Relaxed structures from a DFT study of C at the coincidence interface of Mo(110) with Ti(0001)

They can include metastable forms and reference structures, such as a clean host or a free molecule. Learned potentials proposed many of the starting structures, and made any amorphous part.

A periodic cell (CMo90Ti56), relaxed in r2SCAN with the first 29 atoms held:
147
Lattice="0 7.7175 0 -13.6428 0 0 -0.4604 0.2847 22.5876" pbc="T T T"
Ti -8.291 3.054 19.287
Ti -9.329 5.986 19.28
Ti -10.351 1.197 19.369
Ti -13.25 1.734 19.386
Ti -2.464 1.994 19.376
Ti -5.329 2.305 19.384
Ti -11.328 4.028 19.397
Ti -0.557 4.403 19.378
Ti -3.414 4.654 19.372
Ti -6.286 5.035 19.383
Ti -12.299 6.763 19.404
Ti -1.513 7.059 19.379
Ti -4.371 7.33 19.373
Ti -7.268 7.846 19.357
Mo -0.627 0.633 21.62
Mo -8.83 0.688 21.631
Mo -3.367 0.73 21.611
Mo -9.736 3.237 21.642
Mo -1.538 3.235 21.611
Mo -4.283 3.332 21.618
Mo -13.357 5.752 21.632
Mo -2.453 5.841 21.608
Mo -7.922 5.859 21.638
Mo -5.194 5.923 21.632
Mo -11.559 0.61 21.684
Mo -6.092 0.772 21.662
Mo -12.452 3.169 21.651
Mo -7.003 3.317 21.664
Mo -10.648 5.784 21.671
Mo -4.727 1.696 1.248
Mo -1.997 1.68 1.231
Mo -0.178 4.236 1.238
Mo -2.908 4.26 1.232
Mo -3.818 6.837 1.24
Mo -1.088 6.815 1.234
Mo -12.913 1.661 1.251
Mo -10.17 1.651 1.284
Mo -7.46 1.693 1.295
Mo -11.084 4.221 1.27
Mo -8.364 4.251 1.302
Mo -5.642 4.274 1.256
Mo -12.001 6.801 1.263
Mo -9.265 6.804 1.3
Mo -6.554 6.847 1.274
Mo -11.098 0.375 3.487
Mo -8.36 0.379 3.494
Mo -5.625 0.381 3.485
Mo -2.903 0.385 3.473
Mo -0.184 0.374 3.477
Mo -12.007 2.943 3.48
Mo -1.091 2.949 3.473
Mo -9.275 2.953 3.495
Mo -6.532 2.952 3.486
Mo -3.81 2.961 3.474
Mo -12.916 5.516 3.479
Mo -10.189 5.525 3.494
Mo -7.445 5.523 3.491
Mo -4.717 5.53 3.478
Mo -1.997 5.525 3.471
Mo -12.916 1.643 5.716
Mo -10.188 1.652 5.714
Mo -7.446 1.651 5.712
Mo -4.717 1.658 5.714
Mo -1.997 1.651 5.715
Mo -11.103 4.225 5.71
Mo -8.358 4.222 5.71
Mo -5.632 4.235 5.719
Mo -2.903 4.226 5.715
Mo -0.186 4.219 5.711
Mo -12.01 6.795 5.714
Mo -9.274 6.796 5.716
Mo -6.539 6.802 5.717
Mo -3.81 6.801 5.714
Mo -1.092 6.793 5.713
Mo -11.073 0.33 7.945
Mo -0.177 0.341 7.948
Mo -8.369 0.37 7.921
Mo -5.629 0.371 7.934
Mo -12.003 2.903 7.926
Mo -9.275 2.927 7.899
Mo -6.537 2.946 7.923
Mo -12.915 5.483 7.932
Mo -10.179 5.483 7.912
Mo -7.468 5.526 7.939
Mo -4.724 5.514 7.947
Mo -2.904 0.361 7.952
Mo -3.813 2.938 7.951
Mo -1.086 2.915 7.952
Mo -1.997 5.494 7.951
Mo -7.456 1.676 10.098
Mo -11.113 4.132 10.091
Mo -8.339 4.19 10.117
Mo -12.038 6.675 10.107
Mo -6.525 6.869 10.121
Mo -12.908 1.545 10.161
Mo -10.193 1.619 10.157
Mo -1.998 1.621 10.165
Mo -4.731 1.701 10.15
Mo -13.823 4.13 10.159
Mo -2.908 4.214 10.163
Mo -5.635 4.282 10.152
Mo -1.099 6.733 10.159
Mo -3.81 6.818 10.156
Mo -9.274 6.75 10.269
Ti -6.712 3.238 12.346
Ti -2.923 0.372 12.409
Ti -5.715 0.6 12.389
Ti -11.803 2.517 12.422
Ti -1.039 2.813 12.417
Ti -3.865 3.003 12.419
Ti -9.932 4.607 12.39
Ti -12.816 5.171 12.425
Ti -1.962 5.447 12.413
Ti -4.717 5.636 12.406
Ti -7.415 5.936 12.367
C -9.303 6.66 12.417
Ti -11.138 7.5 12.385
Ti -13.817 7.862 12.409
Ti -8.629 0.996 12.468
Ti -9.394 6.302 14.52
Ti -13.237 1.666 14.724
Ti -2.476 2.005 14.747
Ti -5.391 2.445 14.712
Ti -8.402 3.357 14.674
Ti -4.411 7.441 14.734
Ti -7.231 0.366 14.77
Ti -10.436 1.249 14.758
Ti -11.334 3.995 14.788
Ti -0.557 4.352 14.753
Ti -3.407 4.723 14.763
Ti -6.267 5.189 14.76
Ti -12.34 6.663 14.782
Ti -1.535 7.043 14.756
Ti -8.679 1.357 17.009
Ti -3.863 3.082 17.049
Ti -6.711 3.495 17.018
Ti -9.673 4.21 17.044
Ti -7.667 6.258 16.996
Ti -10.704 7.058 17.047
Ti -2.897 0.373 17.066
Ti -5.735 0.783 17.071
Ti -11.691 2.171 17.096
Ti -0.958 2.689 17.067
Ti -12.665 4.945 17.11
Ti -1.916 5.399 17.072
Ti -4.794 5.791 17.062
Ti -13.636 7.697 17.082

A periodic cell (CMo90Ti56), relaxed in r2SCAN with the first 29 atoms held:
147
Lattice="0 7.7175 0 -13.6428 0 0 -0.4604 0.2847 22.5876" pbc="T T T"
Ti -8.291 3.054 19.287
Ti -9.329 5.986 19.28
Ti -10.351 1.197 19.369
Ti -13.25 1.734 19.386
Ti -2.464 1.994 19.376
Ti -5.329 2.305 19.384
Ti -11.328 4.028 19.397
Ti -0.557 4.403 19.378
Ti -3.414 4.654 19.372
Ti -6.286 5.035 19.383
Ti -12.299 6.763 19.404
Ti -1.513 7.059 19.379
Ti -4.371 7.33 19.373
Ti -7.268 7.846 19.357
Mo -0.627 0.633 21.62
Mo -8.83 0.688 21.631
Mo -3.367 0.73 21.611
Mo -9.736 3.237 21.642
Mo -1.538 3.235 21.611
Mo -4.283 3.332 21.618
Mo -13.357 5.752 21.632
Mo -2.453 5.841 21.608
Mo -7.922 5.859 21.638
Mo -5.194 5.923 21.632
Mo -11.559 0.61 21.684
Mo -6.092 0.772 21.662
Mo -12.452 3.169 21.651
Mo -7.003 3.317 21.664
Mo -10.648 5.784 21.671
Mo -12.914 1.67 1.247
Mo -4.73 1.706 1.247
Mo -2 1.69 1.228
Mo -0.179 4.246 1.235
Mo -2.911 4.27 1.228
Mo -3.818 6.847 1.237
Mo -1.091 6.826 1.23
Mo -10.17 1.661 1.282
Mo -7.461 1.704 1.292
Mo -11.085 4.231 1.267
Mo -8.363 4.261 1.3
Mo -5.643 4.284 1.255
Mo -12.002 6.81 1.26
Mo -9.264 6.816 1.297
Mo -6.554 6.857 1.273
Mo -11.101 0.392 3.482
Mo -8.361 0.396 3.488
Mo -5.628 0.399 3.48
Mo -2.911 0.403 3.467
Mo -0.189 0.391 3.468
Mo -12.011 2.962 3.476
Mo -9.277 2.969 3.489
Mo -6.536 2.969 3.486
Mo -3.817 2.978 3.471
Mo -1.099 2.967 3.466
Mo -12.921 5.532 3.469
Mo -10.19 5.54 3.487
Mo -7.448 5.54 3.487
Mo -4.724 5.549 3.475
Mo -2.003 5.543 3.467
Mo -12.928 1.675 5.702
Mo -10.187 1.678 5.702
Mo -7.451 1.68 5.711
Mo -4.726 1.687 5.715
Mo -2.008 1.679 5.707
Mo -11.101 4.248 5.695
Mo -8.361 4.25 5.706
Mo -0.192 4.247 5.705
Mo -5.634 4.26 5.715
Mo -2.915 4.255 5.708
Mo -12.015 6.82 5.694
Mo -9.276 6.821 5.708
Mo -6.544 6.831 5.717
Mo -3.818 6.829 5.711
Mo -1.104 6.82 5.7
Mo -11.097 0.367 7.899
Mo -8.383 0.415 7.92
Mo -5.638 0.406 7.939
Mo -2.914 0.39 7.949
Mo -0.19 0.356 7.912
Mo -11.995 2.941 7.914
Mo -9.284 2.971 7.896
Mo -6.549 2.982 7.936
Mo -3.825 2.973 7.948
Mo -1.115 2.957 7.928
Mo -12.924 5.492 7.897
Mo -10.189 5.528 7.9
Mo -4.729 5.55 7.947
Mo -2.01 5.528 7.946
Mo -7.463 5.559 7.924
Mo -13.009 1.685 10.05
Mo -7.442 1.75 10.108
Mo -13.823 4.212 10.14
Mo -11.093 4.201 10.145
Mo -8.354 4.275 10.114
Mo -5.636 4.33 10.148
Mo -12.006 6.77 10.082
Mo -1.082 6.764 10.145
Mo -6.541 6.904 10.127
Mo -10.218 1.587 10.184
Mo -4.729 1.735 10.159
Mo -2.015 1.661 10.156
Mo -2.91 4.259 10.169
Mo -9.224 6.773 10.156
Mo -3.819 6.86 10.169
C -11.754 0.657 11.389
Ti -2.878 0.393 12.42
Ti -5.733 0.649 12.411
Ti -1 2.785 12.422
Ti -3.843 3.039 12.41
Ti -6.695 3.338 12.398
Ti -12.694 5.09 12.438
Ti -1.929 5.448 12.42
Ti -4.788 5.698 12.405
Ti -7.649 6.084 12.407
Ti -13.591 7.842 12.382
Ti -8.609 1.204 12.454
Ti -11.744 2.344 12.549
Ti -9.628 4.084 12.482
Ti -10.671 7.107 12.59
Ti -7.322 0.266 14.711
Ti -2.478 2.029 14.739
Ti -5.363 2.457 14.713
Ti -8.279 3.087 14.732
Ti -0.53 4.318 14.741
Ti -3.432 4.723 14.732
Ti -6.333 5.208 14.703
Ti -1.49 7.049 14.729
Ti -4.39 7.434 14.726
Ti -10.292 1.115 14.824
Ti -13.269 1.607 14.766
Ti -11.329 3.921 14.792
Ti -9.26 5.931 14.788
Ti -12.33 6.605 14.781
Ti -5.739 0.787 17.045
Ti -6.674 3.515 17.046
Ti -1.908 5.392 17.048
Ti -2.873 0.371 17.052
Ti -8.626 1.29 17.082
Ti -11.69 2.137 17.097
Ti -0.957 2.675 17.071
Ti -3.841 3.072 17.061
Ti -9.669 4.119 17.062
Ti -12.644 4.913 17.108
Ti -4.79 5.781 17.057
Ti -7.62 6.249 17.063
Ti -10.706 7.006 17.07
Ti -13.63 7.658 17.089

A periodic cell (CMo90Ti56), relaxed in r2SCAN with the first 29 atoms held:
147
Lattice="0 7.7175 0 -13.6428 0 0 -0.4604 0.2847 22.5876" pbc="T T T"
Ti -8.291 3.054 19.287
Ti -9.329 5.986 19.28
Ti -10.351 1.197 19.369
Ti -13.25 1.734 19.386
Ti -2.464 1.994 19.376
Ti -5.329 2.305 19.384
Ti -11.328 4.028 19.397
Ti -0.557 4.403 19.378
Ti -3.414 4.654 19.372
Ti -6.286 5.035 19.383
Ti -12.299 6.763 19.404
Ti -1.513 7.059 19.379
Ti -4.371 7.33 19.373
Ti -7.268 7.846 19.357
Mo -0.627 0.633 21.62
Mo -8.83 0.688 21.631
Mo -3.367 0.73 21.611
Mo -9.736 3.237 21.642
Mo -1.538 3.235 21.611
Mo -4.283 3.332 21.618
Mo -13.357 5.752 21.632
Mo -2.453 5.841 21.608
Mo -7.922 5.859 21.638
Mo -5.194 5.923 21.632
Mo -11.559 0.61 21.684
Mo -6.092 0.772 21.662
Mo -12.452 3.169 21.651
Mo -7.003 3.317 21.664
Mo -10.648 5.784 21.671
Mo -12.909 1.68 1.249
Mo -4.724 1.714 1.248
Mo -1.994 1.696 1.229
Mo -2.905 4.277 1.23
Mo -0.175 4.254 1.237
Mo -1.085 6.833 1.232
Mo -3.813 6.855 1.236
Mo -10.165 1.672 1.283
Mo -7.456 1.715 1.292
Mo -11.08 4.242 1.266
Mo -8.358 4.272 1.302
Mo -5.637 4.293 1.256
Mo -11.997 6.82 1.26
Mo -9.26 6.827 1.299
Mo -6.548 6.867 1.272
Mo -11.095 0.415 3.484
Mo -8.351 0.415 3.49
Mo -5.615 0.417 3.48
Mo -2.896 0.418 3.47
Mo -0.178 0.408 3.473
Mo -12.002 2.981 3.477
Mo -9.27 2.991 3.49
Mo -6.524 2.987 3.486
Mo -3.801 2.993 3.47
Mo -1.086 2.985 3.469
Mo -12.91 5.55 3.473
Mo -10.185 5.564 3.49
Mo -7.436 5.559 3.487
Mo -4.71 5.565 3.477
Mo -1.989 5.559 3.468
Mo -12.913 1.706 5.709
Mo -10.18 1.705 5.705
Mo -7.436 1.711 5.71
Mo -4.705 1.709 5.713
Mo -1.985 1.701 5.713
Mo -11.091 4.28 5.711
Mo -8.349 4.283 5.698
Mo -5.612 4.285 5.707
Mo -2.892 4.275 5.711
Mo -0.174 4.275 5.711
Mo -1.081 6.844 5.71
Mo -12.004 6.853 5.709
Mo -9.265 6.853 5.696
Mo -6.526 6.859 5.716
Mo -3.795 6.85 5.712
Mo -11.08 0.416 7.904
Mo -5.601 0.433 7.933
Mo -0.164 0.406 7.945
Mo -8.37 0.45 7.919
Mo -11.984 2.971 7.918
Mo -9.271 3.017 7.906
Mo -6.528 3.03 7.916
Mo -3.798 2.998 7.95
Mo -1.075 2.982 7.945
Mo -12.898 5.55 7.929
Mo -10.168 5.578 7.903
Mo -7.436 5.615 7.895
Mo -4.701 5.578 7.944
Mo -2.887 0.417 7.951
Mo -1.983 5.557 7.952
Mo -12.911 1.641 10.123
Mo -7.354 1.716 10.06
Mo -13.822 4.205 10.142
Mo -11.14 4.332 10.143
Mo -8.349 4.327 10.09
Mo -5.631 4.352 10.135
Mo -11.999 6.832 10.124
Mo -9.265 6.898 10.15
Mo -6.543 6.902 10.13
Mo -4.705 1.736 10.154
Mo -1.992 1.663 10.167
Mo -10.124 1.821 10.193
Mo -2.901 4.258 10.173
Mo -1.082 6.784 10.16
Mo -3.809 6.859 10.165
C -8.606 2.744 11.444
Ti -2.894 0.372 12.411
Ti -5.718 0.596 12.403
Ti -0.999 2.754 12.424
Ti -3.856 3.029 12.421
Ti -6.732 3.279 12.355
Ti -12.734 5.033 12.428
Ti -1.949 5.431 12.416
Ti -4.795 5.668 12.415
Ti -7.658 6.045 12.426
Ti -13.687 7.781 12.412
Ti -8.635 1.001 12.522
Ti -11.766 2.198 12.464
Ti -9.759 4.095 12.518
Ti -10.769 7.04 12.508
Ti -7.273 0.202 14.743
Ti -2.495 1.985 14.738
Ti -5.4 2.413 14.698
Ti -0.579 4.301 14.745
Ti -3.442 4.692 14.749
Ti -6.355 5.132 14.701
Ti -9.334 5.971 14.744
Ti -1.527 7.011 14.735
Ti -4.402 7.406 14.728
Ti -10.396 1.064 14.771
Ti -13.28 1.579 14.754
Ti -8.32 3.085 14.819
Ti -11.383 3.826 14.754
Ti -12.338 6.568 14.758
Ti -6.67 3.485 17.043
Ti -2.882 0.351 17.06
Ti -5.742 0.773 17.055
Ti -8.661 1.256 17.056
Ti -11.685 2.115 17.096
Ti -0.965 2.654 17.065
Ti -3.852 3.048 17.056
Ti -9.707 4.128 17.052
Ti -12.653 4.888 17.098
Ti -1.918 5.374 17.06
Ti -4.807 5.768 17.051
Ti -7.639 6.206 17.054
Ti -10.724 7.002 17.08
Ti -13.631 7.635 17.081

A periodic cell (CMo90Ti56), relaxed in r2SCAN with the first 29 atoms held:
147
Lattice="0 7.7175 0 -13.6428 0 0 -0.4604 0.2847 22.5876" pbc="T T T"
Ti -8.291 3.054 19.287
Ti -9.329 5.986 19.28
Ti -10.351 1.197 19.369
Ti -13.25 1.734 19.386
Ti -2.464 1.994 19.376
Ti -5.329 2.305 19.384
Ti -11.328 4.028 19.397
Ti -0.557 4.403 19.378
Ti -3.414 4.654 19.372
Ti -6.286 5.035 19.383
Ti -12.299 6.763 19.404
Ti -1.513 7.059 19.379
Ti -4.371 7.33 19.373
Ti -7.268 7.846 19.357
Mo -0.627 0.633 21.62
Mo -8.83 0.688 21.631
Mo -3.367 0.73 21.611
Mo -9.736 3.237 21.642
Mo -1.538 3.235 21.611
Mo -4.283 3.332 21.618
Mo -13.357 5.752 21.632
Mo -2.453 5.841 21.608
Mo -7.922 5.859 21.638
Mo -5.194 5.923 21.632
Mo -11.559 0.61 21.684
Mo -6.092 0.772 21.662
Mo -12.452 3.169 21.651
Mo -7.003 3.317 21.664
Mo -10.648 5.784 21.671
Mo -12.914 1.662 1.247
Mo -4.729 1.697 1.246
Mo -2 1.681 1.228
Mo -0.18 4.238 1.236
Mo -2.908 4.262 1.23
Mo -3.819 6.839 1.237
Mo -1.09 6.818 1.231
Mo -10.17 1.651 1.282
Mo -7.46 1.694 1.292
Mo -11.084 4.222 1.268
Mo -8.363 4.251 1.3
Mo -5.642 4.275 1.255
Mo -12.002 6.801 1.259
Mo -9.265 6.806 1.298
Mo -6.553 6.847 1.272
Mo -11.102 0.377 3.483
Mo -8.359 0.378 3.487
Mo -5.625 0.383 3.481
Mo -2.907 0.387 3.469
Mo -0.189 0.374 3.47
Mo -12.011 2.944 3.473
Mo -9.275 2.952 3.489
Mo -6.534 2.953 3.484
Mo -3.814 2.963 3.472
Mo -1.095 2.951 3.47
Mo -12.92 5.516 3.471
Mo -10.19 5.524 3.487
Mo -7.445 5.523 3.486
Mo -4.719 5.532 3.474
Mo -2.002 5.528 3.466
Mo -12.925 1.65 5.707
Mo -10.186 1.65 5.695
Mo -7.446 1.654 5.707
Mo -4.721 1.663 5.713
Mo -2.005 1.656 5.71
Mo -11.102 4.223 5.696
Mo -8.359 4.224 5.706
Mo -5.631 4.236 5.716
Mo -2.908 4.231 5.711
Mo -0.194 4.223 5.701
Mo -12.017 6.796 5.706
Mo -9.271 6.798 5.702
Mo -6.538 6.803 5.713
Mo -3.814 6.805 5.713
Mo -1.098 6.797 5.709
Mo -11.082 0.334 7.914
Mo -0.199 0.347 7.932
Mo -8.372 0.372 7.9
Mo -5.631 0.374 7.938
Mo -12.011 2.883 7.891
Mo -9.276 2.928 7.893
Mo -1.098 2.921 7.944
Mo -6.544 2.954 7.924
Mo -12.918 5.469 7.915
Mo -10.184 5.483 7.895
Mo -7.467 5.532 7.928
Mo -4.725 5.52 7.945
Mo -2.912 0.366 7.951
Mo -3.815 2.945 7.951
Mo -2 5.501 7.952
Mo -12.917 1.595 10.129
Mo -7.433 1.68 10.091
Mo -13.812 4.141 10.142
Mo -11.097 4.15 10.07
Mo -8.312 4.172 10.14
Mo -5.63 4.294 10.138
Mo -12.08 6.786 10.07
Mo -6.541 6.868 10.122
Mo -10.183 1.591 10.153
Mo -1.996 1.633 10.171
Mo -4.721 1.71 10.154
Mo -2.903 4.237 10.172
Mo -9.305 6.701 10.19
Mo -3.816 6.831 10.163
Mo -1.094 6.753 10.158
C -10.82 5.719 11.396
Ti -2.91 0.385 12.413
Ti -5.762 0.657 12.403
Ti -8.657 1.301 12.417
Ti -11.755 2.386 12.444
Ti -0.991 2.786 12.424
Ti -3.85 3.04 12.406
Ti -6.703 3.379 12.39
Ti -12.66 5.167 12.384
Ti -1.942 5.455 12.423
Ti -4.794 5.7 12.412
Ti -7.659 6.155 12.441
Ti -13.706 7.838 12.421
Ti -9.748 4.383 12.572
Ti -10.759 7.326 12.635
Ti -7.356 0.344 14.711
Ti -13.225 1.621 14.746
Ti -2.483 2.037 14.731
Ti -5.371 2.494 14.705
Ti -0.545 4.358 14.736
Ti -3.441 4.739 14.73
Ti -6.357 5.255 14.702
Ti -1.532 7.067 14.739
Ti -4.418 7.466 14.724
Ti -10.347 1.241 14.82
Ti -8.28 3.153 14.757
Ti -11.389 3.915 14.785
Ti -9.296 6.052 14.843
Ti -12.353 6.631 14.773
Ti -5.753 0.807 17.045
Ti -6.677 3.536 17.044
Ti -2.89 0.388 17.059
Ti -8.638 1.306 17.073
Ti -11.706 2.167 17.11
Ti -0.958 2.688 17.057
Ti -3.844 3.085 17.06
Ti -9.691 4.141 17.058
Ti -12.656 4.938 17.105
Ti -1.918 5.402 17.054
Ti -4.791 5.794 17.054
Ti -7.613 6.271 17.067
Ti -10.74 7.067 17.077
Ti -13.645 7.679 17.091

A periodic cell (CMo90Ti56), relaxed in r2SCAN with the first 29 atoms held:
147
Lattice="0 7.7175 0 -13.6428 0 0 -0.4604 0.2847 22.5876" pbc="T T T"
Ti -8.291 3.054 19.287
Ti -9.329 5.986 19.28
Ti -10.351 1.197 19.369
Ti -13.25 1.734 19.386
Ti -2.464 1.994 19.376
Ti -5.329 2.305 19.384
Ti -11.328 4.028 19.397
Ti -0.557 4.403 19.378
Ti -3.414 4.654 19.372
Ti -6.286 5.035 19.383
Ti -12.299 6.763 19.404
Ti -1.513 7.059 19.379
Ti -4.371 7.33 19.373
Ti -7.268 7.846 19.357
Mo -0.627 0.633 21.62
Mo -8.83 0.688 21.631
Mo -3.367 0.73 21.611
Mo -9.736 3.237 21.642
Mo -1.538 3.235 21.611
Mo -4.283 3.332 21.618
Mo -13.357 5.752 21.632
Mo -2.453 5.841 21.608
Mo -7.922 5.859 21.638
Mo -5.194 5.923 21.632
Mo -11.559 0.61 21.684
Mo -6.092 0.772 21.662
Mo -12.452 3.169 21.651
Mo -7.003 3.317 21.664
Mo -10.648 5.784 21.671
Mo -12.911 1.687 1.248
Mo -4.725 1.722 1.247
Mo -1.997 1.704 1.229
Mo -2.906 4.284 1.229
Mo -0.178 4.261 1.236
Mo -1.088 6.84 1.232
Mo -3.817 6.861 1.238
Mo -10.167 1.68 1.283
Mo -7.457 1.722 1.293
Mo -11.081 4.249 1.268
Mo -8.36 4.28 1.301
Mo -5.639 4.3 1.258
Mo -12 6.827 1.259
Mo -9.261 6.835 1.299
Mo -6.55 6.874 1.274
Mo -11.099 0.429 3.485
Mo -8.355 0.43 3.488
Mo -5.621 0.43 3.485
Mo -2.901 0.432 3.471
Mo -0.183 0.422 3.469
Mo -12.007 2.997 3.476
Mo -9.271 3.005 3.491
Mo -6.527 3.002 3.487
Mo -3.808 3.007 3.473
Mo -1.091 2.999 3.47
Mo -12.916 5.565 3.472
Mo -10.188 5.577 3.489
Mo -7.439 5.573 3.49
Mo -4.712 5.578 3.475
Mo -1.997 5.574 3.469
Mo -12.921 1.73 5.705
Mo -10.184 1.73 5.697
Mo -7.443 1.735 5.715
Mo -4.71 1.729 5.718
Mo -1.995 1.721 5.711
Mo -11.099 4.3 5.704
Mo -8.352 4.303 5.71
Mo -5.622 4.304 5.718
Mo -2.9 4.296 5.715
Mo -0.185 4.298 5.708
Mo -12.01 6.875 5.706
Mo -9.266 6.875 5.697
Mo -6.528 6.879 5.709
Mo -3.805 6.869 5.715
Mo -1.089 6.867 5.712
Mo -0.175 0.433 7.931
Mo -11.084 0.458 7.896
Mo -8.355 0.501 7.889
Mo -5.619 0.464 7.944
Mo -11.996 3.013 7.907
Mo -6.524 3.039 7.936
Mo -1.084 3.008 7.947
Mo -9.289 3.052 7.92
Mo -12.902 5.568 7.924
Mo -10.188 5.614 7.899
Mo -7.45 5.632 7.918
Mo -2.9 0.441 7.956
Mo -3.805 3.02 7.954
Mo -4.717 5.601 7.953
Mo -1.991 5.582 7.95
Mo -12.922 1.705 10.109
Mo -7.456 1.798 10.123
Mo -13.822 4.236 10.134
Mo -8.283 4.329 10.076
Mo -12.06 6.923 10.125
Mo -9.265 6.944 10.08
Mo -6.549 6.97 10.134
Mo -2.002 1.681 10.164
Mo -10.184 1.785 10.158
Mo -4.729 1.762 10.165
Mo -2.912 4.281 10.169
Mo -11.041 4.421 10.201
Mo -5.63 4.357 10.156
Mo -1.095 6.811 10.152
Mo -3.822 6.876 10.175
C -9.541 5.39 11.448
Ti -2.887 0.37 12.414
Ti -5.734 0.6 12.416
Ti -8.587 1.014 12.429
Ti -0.987 2.738 12.413
Ti -3.83 3.021 12.41
Ti -6.653 3.253 12.409
Ti -12.73 4.943 12.444
Ti -1.946 5.419 12.422
Ti -4.798 5.674 12.426
Ti -7.675 5.944 12.365
Ti -13.672 7.729 12.418
Ti -11.755 2.089 12.465
Ti -10.69 6.801 12.488
Ti -9.587 3.7 12.586
Ti -10.322 1.02 14.728
Ti -2.473 1.971 14.736
Ti -5.342 2.38 14.724
Ti -0.578 4.278 14.749
Ti -3.444 4.66 14.743
Ti -6.366 5.107 14.702
Ti -12.317 6.538 14.741
Ti -1.519 6.987 14.734
Ti -4.385 7.374 14.748
Ti -7.303 7.833 14.714
Ti -13.272 1.547 14.761
Ti -8.203 2.918 14.777
Ti -11.381 3.777 14.758
Ti -9.295 5.874 14.841
Ti -5.751 0.75 17.048
Ti -9.686 4.06 17.039
Ti -2.871 0.341 17.057
Ti -8.645 1.206 17.068
Ti -11.675 2.076 17.089
Ti -0.949 2.633 17.063
Ti -3.833 3.031 17.066
Ti -6.66 3.469 17.062
Ti -12.632 4.867 17.093
Ti -1.918 5.356 17.057
Ti -4.798 5.741 17.052
Ti -7.616 6.188 17.064
Ti -10.729 6.978 17.057
Ti -13.629 7.606 17.081

A periodic cell (CMo90Ti56), relaxed in r2SCAN with the first 29 atoms held:
147
Lattice="0 7.7175 0 -13.6428 0 0 -0.4604 0.2847 22.5876" pbc="T T T"
Ti -8.291 3.054 19.287
Ti -9.329 5.986 19.28
Ti -10.351 1.197 19.369
Ti -13.25 1.734 19.386
Ti -2.464 1.994 19.376
Ti -5.329 2.305 19.384
Ti -11.328 4.028 19.397
Ti -0.557 4.403 19.378
Ti -3.414 4.654 19.372
Ti -6.286 5.035 19.383
Ti -12.299 6.763 19.404
Ti -1.513 7.059 19.379
Ti -4.371 7.33 19.373
Ti -7.268 7.846 19.357
Mo -0.627 0.633 21.62
Mo -8.83 0.688 21.631
Mo -3.367 0.73 21.611
Mo -9.736 3.237 21.642
Mo -1.538 3.235 21.611
Mo -4.283 3.332 21.618
Mo -13.357 5.752 21.632
Mo -2.453 5.841 21.608
Mo -7.922 5.859 21.638
Mo -5.194 5.923 21.632
Mo -11.559 0.61 21.684
Mo -6.092 0.772 21.662
Mo -12.452 3.169 21.651
Mo -7.003 3.317 21.664
Mo -10.648 5.784 21.671
Mo -12.907 1.671 1.249
Mo -4.722 1.705 1.246
Mo -1.993 1.689 1.23
Mo -0.172 4.246 1.236
Mo -2.901 4.27 1.228
Mo -3.811 6.846 1.236
Mo -1.082 6.824 1.231
Mo -10.164 1.662 1.282
Mo -7.454 1.705 1.293
Mo -11.078 4.232 1.266
Mo -8.357 4.262 1.302
Mo -5.636 4.285 1.254
Mo -11.996 6.811 1.261
Mo -9.258 6.817 1.3
Mo -6.548 6.858 1.271
Mo -11.089 0.397 3.485
Mo -8.35 0.4 3.489
Mo -5.612 0.4 3.479
Mo -2.889 0.402 3.467
Mo -0.172 0.392 3.472
Mo -11.996 2.963 3.478
Mo -9.267 2.975 3.491
Mo -6.521 2.971 3.483
Mo -3.799 2.978 3.473
Mo -1.078 2.968 3.469
Mo -12.905 5.534 3.475
Mo -10.181 5.547 3.489
Mo -7.433 5.541 3.489
Mo -4.705 5.55 3.473
Mo -1.985 5.543 3.467
Mo -12.903 1.68 5.712
Mo -10.172 1.682 5.713
Mo -7.433 1.687 5.7
Mo -4.696 1.686 5.703
Mo -1.979 1.676 5.71
Mo -0.167 4.248 5.71
Mo -11.085 4.255 5.713
Mo -8.348 4.256 5.696
Mo -5.61 4.261 5.715
Mo -2.881 4.251 5.708
Mo -11.997 6.827 5.711
Mo -9.261 6.825 5.704
Mo -6.521 6.833 5.71
Mo -3.79 6.827 5.708
Mo -1.072 6.819 5.711
Mo -13.8 0.378 7.941
Mo -11.065 0.37 7.914
Mo -8.353 0.416 7.913
Mo -5.607 0.422 7.914
Mo -2.879 0.391 7.947
Mo -11.979 2.946 7.925
Mo -9.253 2.977 7.911
Mo -6.517 3.005 7.897
Mo -3.784 2.971 7.943
Mo -1.066 2.952 7.948
Mo -12.887 5.518 7.943
Mo -10.163 5.534 7.903
Mo -4.681 5.542 7.929
Mo -1.969 5.527 7.948
Mo -7.451 5.561 7.918
Mo -6.428 6.814 10.049
Mo -12.909 1.599 10.129
Mo -7.433 1.706 10.097
Mo -4.712 1.728 10.136
Mo -11.077 4.239 10.14
Mo -8.345 4.287 10.141
Mo -5.627 4.281 10.134
Mo -11.996 6.762 10.121
Mo -1.981 1.635 10.171
Mo -10.223 1.729 10.155
Mo -13.806 4.168 10.153
Mo -2.889 4.236 10.164
Mo -3.781 6.829 10.154
Mo -1.072 6.76 10.165
Mo -9.208 6.929 10.188
C -7.666 7.814 11.443
Ti -5.791 0.624 12.35
Ti -2.917 0.378 12.421
Ti -11.789 2.316 12.445
Ti -1.009 2.768 12.417
Ti -3.856 3.018 12.412
Ti -6.72 3.366 12.422
Ti -12.742 5.094 12.415
Ti -1.957 5.434 12.414
Ti -4.785 5.66 12.402
Ti -13.699 7.8 12.423
Ti -8.839 1.394 12.527
Ti -9.792 4.281 12.535
Ti -7.691 6.03 12.476
Ti -10.799 7.154 12.493
Ti -2.495 2.016 14.743
Ti -5.4 2.436 14.697
Ti -8.354 3.19 14.742
Ti -0.581 4.321 14.741
Ti -3.463 4.719 14.729
Ti -6.342 5.214 14.719
Ti -1.548 7.024 14.737
Ti -4.454 7.44 14.703
Ti -7.366 0.335 14.785
Ti -10.423 1.11 14.777
Ti -13.287 1.603 14.753
Ti -11.396 3.864 14.761
Ti -9.405 6.037 14.779
Ti -12.348 6.596 14.756
Ti -5.759 0.787 17.04
Ti -6.689 3.506 17.039
Ti -7.649 6.246 17.04
Ti -2.901 0.368 17.053
Ti -8.672 1.297 17.07
Ti -11.704 2.143 17.102
Ti -0.97 2.672 17.069
Ti -3.862 3.071 17.054
Ti -9.716 4.157 17.07
Ti -12.658 4.913 17.098
Ti -1.929 5.383 17.061
Ti -4.803 5.79 17.055
Ti -10.742 7.045 17.089
Ti -13.649 7.656 17.083
